Relaxed structures: I4/mmm NbPd3(101) on I4/mcm Hf2Si(211)

5 cells of NbPd3(101) on 2 of Hf2Si(211), with [10-1] along [11-3]; the film is strained by +1.4% and −1.3% in the plane and +0.4% along its normal. The learned potential PET-MAD placed the film on the substrate, for up to three pairs of terminations. DFT then relaxed up to 6 Å on each side of the interface, with the rest of the substrate held and the rest of the film rigid, and the same atoms of each slab alone.

The interface (40 Hf, 20 Nb, 60 Pd and 20 Si atoms), relaxed in r2SCAN+rVV10:
140
Lattice="3.7676 8.1858 0 -10.5867 0 0 0 0 40.32" pbc="T T F"
Si -3.596 7.603 7.284
Si 1.697 7.603 7.284
Hf -4.846 3.167 7.652
Hf 0.448 3.167 7.652
Hf -7.586 5.221 7.92
Hf -2.293 5.221 7.92
Hf -6.3 8.109 8.004
Hf -1.007 8.109 8.004
Hf -7.553 1.966 8.355
Hf -2.26 1.966 8.355
Si -4.914 5.788 8.469
Si 0.379 5.788 8.469
Si -6.202 3.881 9.861
Si -0.908 3.881 9.861
Hf -3.542 7.619 10.087
Hf 1.751 7.619 10.087
Hf -4.798 1.545 10.392
Hf 0.495 1.545 10.392
Hf -3.557 4.382 10.525
Hf 1.737 4.382 10.525
Hf -6.302 6.471 10.841
Hf -1.009 6.471 10.841
Si -7.444 2.035 11.125
Si -2.151 2.035 11.125
Si -8.703 0.177 12.385
Si -3.41 0.177 12.385
Hf -6.063 3.922 12.623
Hf -0.77 3.922 12.623
Hf -3.544 6.015 12.943
Hf 1.749 6.015 12.943
Hf -6.056 0.665 13.099
Hf -0.763 0.665 13.099
Hf -8.831 2.759 13.419
Hf -3.537 2.759 13.419
Si -6.191 6.504 13.657
Si -0.898 6.504 13.657
Si -7.45 4.623 14.911
Si -2.163 4.656 14.94
Hf -8.555 0.173 15.122
Hf -3.293 0.211 15.197
Hf -6.04 2.303 15.519
Hf -0.793 2.323 15.471
Hf -4.811 5.108 15.622
Hf 0.48 5.128 15.64
Hf 2.975 7.178 15.921
Hf -2.276 7.239 16.009
Si -8.684 2.752 16.131
Si -3.407 2.797 16.245
Si -9.993 0.87 17.273
Si -4.674 0.974 17.551
Hf -7.334 4.611 17.695
Hf -2.044 4.694 17.745
Hf -4.933 6.735 17.989
Hf 0.383 6.787 18.075
Hf -7.41 1.418 18.163
Hf -1.916 1.491 18.247
Hf 0.503 3.384 18.302
Hf -4.717 3.57 18.636
Si 2.982 7.047 18.675
Si -2.282 7.362 18.736
Pd -10.066 0.61 19.637
Pd -3.812 1.172 20.004
Pd -7.151 3.268 20.097
Pd 0.142 4.999 20.197
Pd -3.523 5.936 20.162
Nb -6.211 5.876 20.643
Nb -2.227 3.744 20.654
Nb 1.593 7.255 20.83
Nb -6.192 0.747 20.916
Nb 1.143 2.514 21.139
Pd -1.362 1.49 21.624
Pd -4.864 3.267 21.564
Pd -1.323 6.563 21.727
Pd -4.763 8.054 21.736
Pd 2.205 4.85 21.887
Pd -3.943 0.758 22.632
Pd -7.318 2.388 22.725
Pd -0.38 4.059 22.711
Pd -3.758 5.624 22.744
Pd -7.216 7.306 22.768
Pd 0.674 1.536 23.537
Pd -2.818 3.116 23.476
Pd -6.238 4.777 23.518
Pd 0.792 6.466 23.528
Pd -2.675 8.086 23.542
Nb -1.86 0.687 24.393
Nb -5.266 2.324 24.405
Nb 1.782 3.981 24.442
Nb -1.711 5.633 24.396
Nb -5.125 7.194 24.415
Pd -7.809 1.495 25.291
Pd -0.714 3.128 25.282
Pd -4.17 4.74 25.295
Pd 2.919 6.39 25.284
Pd -0.559 8.052 25.274
Pd 0.277 0.652 26.155
Pd -3.204 2.289 26.155
Pd -6.685 3.926 26.155
Pd 0.42 5.563 26.155
Pd -3.061 7.2 26.155
Pd -5.708 1.453 27.034
Pd 1.398 3.09 27.034
Pd -2.083 4.728 27.034
Pd -5.564 6.365 27.034
Pd 1.541 8.002 27.034
Nb -8.207 0.62 27.913
Nb -1.101 2.257 27.913
Nb -4.582 3.894 27.913
Nb 2.523 5.531 27.913
Nb -0.958 7.168 27.913
Pd -3.61 1.406 28.784
Pd -7.091 3.043 28.784
Pd 0.015 4.68 28.784
Pd -3.466 6.317 28.784
Pd 3.639 7.954 28.784
Pd -6.109 0.571 29.634
Pd 0.996 2.208 29.634
Pd -2.485 3.845 29.634
Pd -5.966 5.482 29.634
Pd 1.14 7.12 29.634
Pd -1.501 1.387 30.487
Pd -4.982 3.024 30.487
Pd 2.123 4.661 30.487
Pd -1.358 6.299 30.487
Pd -4.839 7.936 30.487
Nb -4.013 0.531 31.453
Nb -7.494 2.168 31.453
Nb -0.388 3.806 31.453
Nb -3.87 5.443 31.453
Nb 3.236 7.08 31.453
Pd 0.608 1.361 32.225
Pd -2.873 2.998 32.225
Pd -6.355 4.635 32.225
Pd 0.751 6.272 32.225
Pd -2.73 7.91 32.225
Pd -1.922 0.475 33.078
Pd -5.403 2.112 33.078
Pd 1.703 3.749 33.078
Pd -1.778 5.386 33.078
Pd -5.26 7.023 33.078

The strained slab of I4/mmm NbPd3(101) alone (20 Nb and 60 Pd atoms), relaxed in r2SCAN+rVV10:
80
Lattice="3.7676 8.1858 0 -10.5867 0 0 0 0 26.88" pbc="T T F"
Pd -3.576 1.441 6.948
Pd -7.058 3.078 6.948
Pd 0.047 4.714 6.948
Pd -3.434 6.35 6.948
Pd 3.672 7.988 6.948
Nb -6.019 0.72 7.874
Nb -9.501 2.357 7.874
Nb -2.395 3.994 7.873
Nb -5.876 5.632 7.874
Nb 1.229 7.269 7.874
Pd -1.394 1.584 8.552
Pd -4.875 3.221 8.552
Pd 2.23 4.858 8.552
Pd -1.251 6.496 8.551
Pd -4.732 8.133 8.551
Pd -3.902 0.713 9.533
Pd -7.383 2.35 9.533
Pd -0.278 3.987 9.533
Pd -3.759 5.624 9.533
Pd -7.24 7.261 9.533
Pd 0.683 1.494 10.387
Pd -2.799 3.131 10.387
Pd -6.28 4.768 10.387
Pd 0.826 6.405 10.386
Pd -2.656 8.042 10.386
Nb -1.815 0.663 11.29
Nb -5.297 2.301 11.29
Nb 1.809 3.938 11.29
Nb -1.672 5.575 11.29
Nb -5.153 7.212 11.29
Pd -7.799 1.456 12.143
Pd -0.694 3.094 12.143
Pd -4.175 4.731 12.143
Pd 2.931 6.368 12.143
Pd -0.55 8.005 12.143
Pd 0.282 0.613 13.016
Pd -3.199 2.25 13.016
Pd -6.68 3.887 13.016
Pd 0.426 5.524 13.016
Pd -3.056 7.161 13.016
Pd -5.702 1.414 13.895
Pd 1.403 3.051 13.895
Pd -2.078 4.689 13.895
Pd -5.559 6.326 13.895
Pd 1.546 7.963 13.895
Nb -8.201 0.581 14.774
Nb -1.096 2.218 14.774
Nb -4.577 3.855 14.774
Nb 2.529 5.492 14.774
Nb -0.952 7.129 14.774
Pd -3.604 1.367 15.645
Pd -7.085 3.004 15.645
Pd 0.02 4.641 15.645
Pd -3.461 6.278 15.645
Pd -6.942 7.915 15.645
Pd -6.104 0.532 16.495
Pd -9.585 2.169 16.495
Pd -2.479 3.806 16.495
Pd -5.96 5.444 16.495
Pd 1.145 7.081 16.495
Pd -1.496 1.348 17.348
Pd -4.977 2.985 17.348
Pd -8.458 4.623 17.348
Pd -1.353 6.26 17.348
Pd -4.834 7.897 17.348
Nb -4.007 0.492 18.314
Nb -7.489 2.13 18.314
Nb -0.383 3.767 18.314
Nb -3.864 5.404 18.314
Nb 3.241 7.041 18.314
Pd -9.974 1.322 19.086
Pd -2.868 2.959 19.086
Pd -6.349 4.596 19.086
Pd 0.756 6.233 19.086
Pd -2.725 7.871 19.086
Pd -1.916 0.436 19.939
Pd -5.397 2.073 19.939
Pd 1.708 3.71 19.939
Pd -1.773 5.347 19.939
Pd -5.254 6.984 19.939

The interface (40 Hf, 20 Nb, 60 Pd and 20 Si atoms), relaxed in r2SCAN+rVV10:
140
Lattice="3.7676 8.1858 0 -10.5867 0 0 0 0 40.32" pbc="T T F"
Si -3.596 7.603 7.214
Si 1.697 7.603 7.214
Hf -4.846 3.167 7.582
Hf 0.448 3.167 7.582
Hf -7.586 5.221 7.85
Hf -2.293 5.221 7.85
Hf -6.3 8.109 7.935
Hf -1.007 8.109 7.935
Hf -7.553 1.966 8.285
Hf -2.26 1.966 8.285
Si -4.914 5.788 8.399
Si 0.379 5.788 8.399
Si -6.202 3.881 9.791
Si -0.908 3.881 9.791
Hf -3.542 7.619 10.018
Hf 1.751 7.619 10.018
Hf -4.798 1.545 10.322
Hf 0.495 1.545 10.322
Hf -3.557 4.382 10.455
Hf 1.737 4.382 10.455
Hf -6.302 6.471 10.772
Hf -1.009 6.471 10.772
Si -7.444 2.035 11.055
Si -2.151 2.035 11.055
Si -8.703 0.177 12.316
Si -3.41 0.177 12.316
Hf -6.063 3.922 12.553
Hf -0.77 3.922 12.553
Hf -3.544 6.015 12.873
Hf 1.749 6.015 12.873
Hf -6.056 0.665 13.03
Hf -0.763 0.665 13.03
Hf -8.831 2.759 13.349
Hf -3.537 2.759 13.349
Si -6.191 6.504 13.587
Si -0.898 6.504 13.587
Si -7.439 4.638 14.84
Si -2.153 4.657 14.856
Hf -8.579 0.212 15.06
Hf -3.291 0.223 15.096
Hf -6.039 2.302 15.436
Hf -0.781 2.311 15.439
Hf 0.498 5.111 15.539
Hf -4.806 5.114 15.564
Hf 3.002 7.206 15.883
Hf -2.266 7.258 15.852
Si -8.691 2.774 16.102
Si -3.406 2.781 16.22
Si -9.992 0.932 17.352
Si -4.637 0.955 17.472
Hf -7.358 4.675 17.601
Hf -2.068 4.753 17.616
Hf -4.811 6.781 17.83
Hf 0.509 6.721 17.924
Hf -7.303 1.432 18.155
Hf -2.018 1.536 18.41
Hf 0.531 3.489 18.373
Hf -4.811 3.54 18.63
Si -2.091 7.234 18.586
Si 3.162 7.25 18.672
Nb -9.568 0.742 19.875
Nb -4.487 0.705 20.142
Pd -2.524 3.654 20.135
Nb -7.739 3.386 20.285
Nb -3.798 6.376 20.321
Nb -0.768 5.644 20.352
Pd -6.417 5.742 20.36
Pd 1.522 7.453 20.394
Pd 0.152 2.924 20.968
Pd -6.922 0.922 21.082
Pd -5.209 3.291 21.377
Pd 1.512 5.112 21.827
Pd -2.206 1.686 21.865
Pd -5.518 8.053 22.128
Pd -2.082 6.797 22.195
Pd -4.713 0.958 22.816
Pd -8.298 2.499 22.775
Pd -1.218 4.23 22.773
Pd -4.615 5.604 22.802
Pd 2.549 7.382 22.869
Nb -0.191 1.685 23.621
Nb -3.586 3.292 23.623
Nb -7.06 4.943 23.573
Nb 0.081 6.618 23.667
Nb -7.276 0.11 23.786
Pd -2.623 0.84 24.54
Pd -6.144 2.52 24.492
Pd 0.976 4.149 24.495
Pd -2.516 5.747 24.612
Pd -5.979 7.346 24.631
Pd -5.125 0.02 25.433
Pd -8.654 1.682 25.442
Pd -1.51 3.283 25.416
Pd -5.006 4.908 25.445
Pd 2.119 6.545 25.443
Pd -0.54 0.815 26.296
Pd -4.021 2.453 26.296
Pd -7.503 4.09 26.296
Pd -0.397 5.727 26.296
Pd -3.878 7.364 26.296
Nb -6.52 1.619 27.174
Nb 0.585 3.256 27.174
Nb -2.896 4.893 27.174
Nb -6.377 6.53 27.174
Nb 0.728 8.167 27.174
Pd -9.021 0.786 28.053
Pd -1.916 2.423 28.053
Pd -5.397 4.06 28.053
Pd 1.709 5.697 28.053
Pd -1.772 7.334 28.053
Pd -4.42 1.576 28.904
Pd -7.901 3.213 28.904
Pd -0.795 4.85 28.904
Pd -4.276 6.487 28.904
Pd 2.829 8.124 28.904
Pd -6.919 0.752 29.755
Pd 0.187 2.389 29.755
Pd -3.295 4.026 29.755
Pd -6.776 5.663 29.755
Pd 0.33 7.3 29.755
Nb -2.312 1.549 30.762
Nb -5.793 3.186 30.762
Nb 1.313 4.823 30.762
Nb -2.169 6.46 30.762
Nb -5.65 8.098 30.762
Pd -4.827 0.691 31.491
Pd -8.308 2.328 31.491
Pd -1.203 3.965 31.491
Pd -4.684 5.602 31.491
Pd 2.422 7.239 31.491
Pd -0.213 1.503 32.395
Pd -3.695 3.14 32.395
Pd -7.176 4.777 32.395
Pd -0.07 6.414 32.395
Pd -3.551 8.051 32.395
Pd -2.712 0.684 33.141
Pd -6.193 2.321 33.141
Pd 0.912 3.958 33.141
Pd -2.569 5.595 33.141
Pd -6.05 7.232 33.141

The strained slab of I4/mmm NbPd3(101) alone (20 Nb and 60 Pd atoms), relaxed in r2SCAN+rVV10:
80
Lattice="3.7676 8.1858 0 -10.5867 0 0 0 0 26.88" pbc="T T F"
Pd 1.493 5.734 6.535
Nb -8.754 1.355 6.628
Nb -7.874 3.325 7.434
Nb -0.679 4.724 7.516
Nb -4.208 6.684 7.596
Pd -3.183 4.323 8.142
Pd -6.643 5.848 8.129
Pd -6.747 0.824 8.223
Pd 0.194 2.544 8.308
Nb 0.477 7.492 8.342
Pd -1.948 6.605 8.913
Pd -9.361 0.125 9.048
Pd -5.637 3.371 9.025
Pd -2.278 1.738 9.053
Pd 1.434 5.098 9.176
Pd -4.731 0.886 9.988
Pd -8.185 2.497 9.971
Pd -1.123 4.167 10.031
Pd -4.565 5.797 9.989
Pd 2.549 7.477 9.964
Nb -7.222 0.039 10.812
Nb -3.603 3.282 10.813
Nb -7.026 4.925 10.776
Nb -0.156 1.678 10.877
Nb 0.034 6.657 10.882
Pd -2.621 0.846 11.737
Pd -6.102 2.502 11.715
Pd 1.023 4.109 11.73
Pd -2.476 5.785 11.726
Pd -5.927 7.397 11.717
Pd -5.137 0.042 12.633
Pd -8.592 1.637 12.598
Pd -1.5 3.303 12.617
Pd -4.968 4.924 12.613
Pd 2.172 6.563 12.6
Pd -0.511 0.81 13.473
Pd -3.993 2.447 13.473
Pd -7.474 4.084 13.473
Pd -0.368 5.721 13.473
Pd -3.849 7.358 13.473
Nb -6.492 1.613 14.351
Nb 0.614 3.25 14.351
Nb -2.867 4.888 14.351
Nb -6.348 6.525 14.351
Nb 0.757 8.162 14.351
Pd -8.992 0.78 15.23
Pd -1.887 2.417 15.23
Pd -5.368 4.054 15.23
Pd 1.738 5.692 15.23
Pd -1.744 7.329 15.23
Pd -4.391 1.57 16.081
Pd -7.872 3.207 16.081
Pd -0.766 4.845 16.081
Pd -4.247 6.482 16.081
Pd 2.858 8.119 16.081
Pd -6.89 0.746 16.932
Pd 0.215 2.383 16.932
Pd -3.266 4.021 16.932
Pd -6.747 5.658 16.932
Pd 0.359 7.295 16.932
Nb -2.283 1.544 17.939
Nb -5.764 3.181 17.939
Nb 1.341 4.818 17.939
Nb -2.14 6.455 17.939
Nb -5.621 8.092 17.939
Pd -4.798 0.685 18.668
Pd -8.279 2.322 18.668
Pd -1.174 3.959 18.668
Pd -4.655 5.596 18.668
Pd 2.451 7.234 18.668
Pd -0.184 1.497 19.572
Pd -3.666 3.134 19.572
Pd -7.147 4.771 19.572
Pd -0.041 6.409 19.572
Pd -3.522 8.046 19.572
Pd -2.683 0.678 20.318
Pd -6.164 2.316 20.318
Pd 0.941 3.953 20.318
Pd -2.54 5.59 20.318
Pd -6.021 7.227 20.318

The interface (40 Hf, 20 Nb, 60 Pd and 20 Si atoms), relaxed in r2SCAN+rVV10:
140
Lattice="3.7676 8.1858 0 -10.5867 0 0 0 0 40.32" pbc="T T F"
Si -3.596 7.603 7.303
Si 1.697 7.603 7.303
Hf -4.846 3.167 7.671
Hf 0.448 3.167 7.671
Hf -7.586 5.221 7.938
Hf -2.293 5.221 7.938
Hf -6.3 8.109 8.023
Hf -1.007 8.109 8.023
Hf -7.553 1.966 8.374
Hf -2.26 1.966 8.374
Si -4.914 5.788 8.487
Si 0.379 5.788 8.487
Si -6.202 3.881 9.88
Si -0.908 3.881 9.88
Hf -3.542 7.619 10.106
Hf 1.751 7.619 10.106
Hf -4.798 1.545 10.41
Hf 0.495 1.545 10.41
Hf -3.557 4.382 10.543
Hf 1.737 4.382 10.543
Hf -6.302 6.471 10.86
Hf -1.009 6.471 10.86
Si -7.444 2.035 11.144
Si -2.151 2.035 11.144
Si -8.703 0.177 12.404
Si -3.41 0.177 12.404
Hf -6.063 3.922 12.642
Hf -0.77 3.922 12.642
Hf -3.544 6.015 12.961
Hf 1.749 6.015 12.961
Hf -6.056 0.665 13.118
Hf -0.763 0.665 13.118
Hf -8.831 2.759 13.437
Hf -3.537 2.759 13.437
Si -6.191 6.504 13.675
Si -0.898 6.504 13.675
Si -2.141 4.647 14.915
Si -7.448 4.658 14.95
Hf -8.549 0.203 15.188
Hf -3.251 0.178 15.158
Hf -6.062 2.324 15.503
Hf -0.746 2.323 15.52
Hf -4.792 5.103 15.624
Hf 0.492 5.14 15.667
Hf -2.293 7.194 16.043
Hf 3.026 7.237 16.036
Si -8.678 2.793 16.239
Si -3.4 2.756 16.174
Si -4.638 0.93 17.325
Si -9.934 0.964 17.441
Hf -2.02 4.617 17.635
Hf -7.27 4.684 17.721
Hf -4.863 6.77 17.967
Hf 0.387 6.783 18.078
Hf -2.025 1.428 18.192
Hf -7.238 1.437 18.312
Hf -4.681 3.378 18.49
Hf 0.574 3.586 18.542
Si 3.232 7.397 18.892
Si -2.469 6.842 19.034
Pd -4.875 0.405 19.643
Pd -9.494 1.225 19.825
Pd -1.951 3.315 20.044
Pd -5.84 5.213 20.049
Pd 1.853 5.891 20.06
Pd -7.896 3.394 20.402
Pd -0.828 5.787 20.585
Pd -4.182 7.34 20.737
Pd -1.315 0.625 20.809
Pd -4.518 2.579 21.01
Nb -3.396 4.914 21.612
Nb -6.941 1.468 21.701
Nb 0.129 3.218 21.697
Nb 0.217 8.16 21.826
Nb -6.881 6.613 21.879
Pd -9.537 0.762 22.555
Pd -2.382 2.414 22.626
Pd -5.933 4.103 22.594
Pd 1.195 5.666 22.62
Pd -2.2 7.29 22.565
Pd -8.367 3.196 23.389
Pd -1.294 4.854 23.417
Pd -4.722 6.52 23.448
Pd -4.901 1.584 23.541
Pd 2.334 8.161 23.53
Pd -7.409 0.742 24.326
Pd -0.28 2.393 24.328
Pd -3.783 4.043 24.308
Pd -7.28 5.652 24.358
Pd -0.17 7.271 24.371
Nb -2.808 1.561 25.238
Nb -6.306 3.192 25.198
Nb 0.814 4.791 25.201
Nb -2.658 6.441 25.204
Nb -6.134 8.08 25.215
Pd -5.311 0.702 26.087
Pd -8.792 2.339 26.087
Pd -1.686 3.977 26.087
Pd -5.167 5.614 26.087
Pd 1.938 7.251 26.087
Pd -0.709 1.501 26.967
Pd -4.19 3.139 26.967
Pd -7.671 4.776 26.967
Pd -0.565 6.413 26.967
Pd -4.047 8.05 26.967
Pd -3.212 0.666 27.846
Pd -6.693 2.303 27.846
Pd 0.412 3.94 27.846
Pd -3.069 5.577 27.846
Pd -6.55 7.214 27.846
Nb -9.197 1.459 28.674
Nb -2.092 3.096 28.674
Nb -5.573 4.733 28.674
Nb 1.532 6.37 28.674
Nb -1.949 8.007 28.674
Pd -1.108 0.63 29.589
Pd -4.589 2.268 29.589
Pd -8.071 3.905 29.589
Pd -0.965 5.542 29.589
Pd -4.446 7.179 29.589
Pd -7.1 1.412 30.445
Pd 0.006 3.05 30.445
Pd -3.475 4.687 30.445
Pd -6.956 6.324 30.445
Pd 0.149 7.961 30.445
Pd -9.616 0.548 31.434
Pd -2.51 2.186 31.434
Pd -5.992 3.823 31.434
Pd 1.114 5.46 31.434
Pd -2.367 7.097 31.434
Nb -5.006 1.352 32.076
Nb -8.487 2.989 32.076
Nb -1.382 4.626 32.076
Nb -4.863 6.263 32.076
Nb 2.243 7.9 32.076
Pd -7.426 0.707 33.046
Pd -0.32 2.344 33.046
Pd -3.802 3.981 33.046
Pd -7.283 5.618 33.046
Pd -0.177 7.255 33.046

The strained slab of I4/mmm NbPd3(101) alone (20 Nb and 60 Pd atoms), relaxed in r2SCAN+rVV10:
80
Lattice="3.7676 8.1858 0 -10.5867 0 0 0 0 26.88" pbc="T T F"
Pd -5.565 0.048 6.945
Pd -9.046 1.685 6.945
Pd -1.941 3.322 6.945
Pd -5.422 4.959 6.945
Pd 1.684 6.596 6.945
Pd -0.996 0.782 7.785
Pd -4.478 2.419 7.785
Pd -7.959 4.056 7.785
Pd -0.853 5.694 7.785
Pd -4.334 7.33 7.785
Nb -6.966 1.611 8.562
Nb 0.14 3.248 8.563
Nb -3.341 4.886 8.562
Nb -6.823 6.523 8.563
Nb 0.283 8.16 8.562
Pd -9.47 0.78 9.514
Pd -2.364 2.417 9.514
Pd -5.845 4.055 9.514
Pd 1.26 5.692 9.514
Pd -2.221 7.329 9.514
Pd -4.857 1.594 10.379
Pd -8.338 3.231 10.379
Pd -1.233 4.869 10.379
Pd -4.714 6.506 10.379
Pd 2.392 8.143 10.379
Pd -7.365 0.755 11.226
Pd -0.26 2.392 11.226
Pd -3.741 4.029 11.226
Pd -7.222 5.666 11.226
Pd -0.116 7.303 11.226
Nb -2.763 1.548 12.094
Nb -6.244 3.184 12.094
Nb 0.861 4.822 12.094
Nb -2.62 6.459 12.094
Nb -6.101 8.096 12.094
Pd -5.264 0.709 12.981
Pd -8.745 2.346 12.981
Pd -1.64 3.983 12.981
Pd -5.121 5.62 12.981
Pd 1.985 7.257 12.981
Pd -0.662 1.508 13.861
Pd -4.143 3.145 13.861
Pd -7.624 4.782 13.861
Pd -0.519 6.419 13.861
Pd -4 8.056 13.861
Pd -3.166 0.672 14.74
Pd -6.647 2.309 14.74
Pd 0.459 3.946 14.74
Pd -3.022 5.584 14.74
Pd -6.504 7.221 14.74
Nb -9.151 1.465 15.569
Nb -2.045 3.102 15.569
Nb -5.526 4.739 15.569
Nb 1.579 6.376 15.569
Nb -1.902 8.014 15.569
Pd -1.062 0.637 16.483
Pd -4.543 2.274 16.483
Pd -8.024 3.911 16.483
Pd -0.918 5.548 16.483
Pd -4.399 7.185 16.483
Pd -7.053 1.419 17.34
Pd 0.053 3.056 17.34
Pd -3.429 4.693 17.34
Pd -6.91 6.33 17.34
Pd 0.196 7.967 17.34
Pd -9.569 0.555 18.328
Pd -2.464 2.192 18.328
Pd -5.945 3.829 18.328
Pd 1.16 5.466 18.328
Pd -2.321 7.103 18.328
Nb -4.959 1.358 18.97
Nb -8.441 2.995 18.97
Nb -1.335 4.633 18.97
Nb -4.816 6.27 18.97
Nb 2.289 7.907 18.97
Pd -7.379 0.713 19.941
Pd -0.274 2.35 19.941
Pd -3.755 3.987 19.941
Pd -7.236 5.624 19.941
Pd -0.13 7.261 19.941
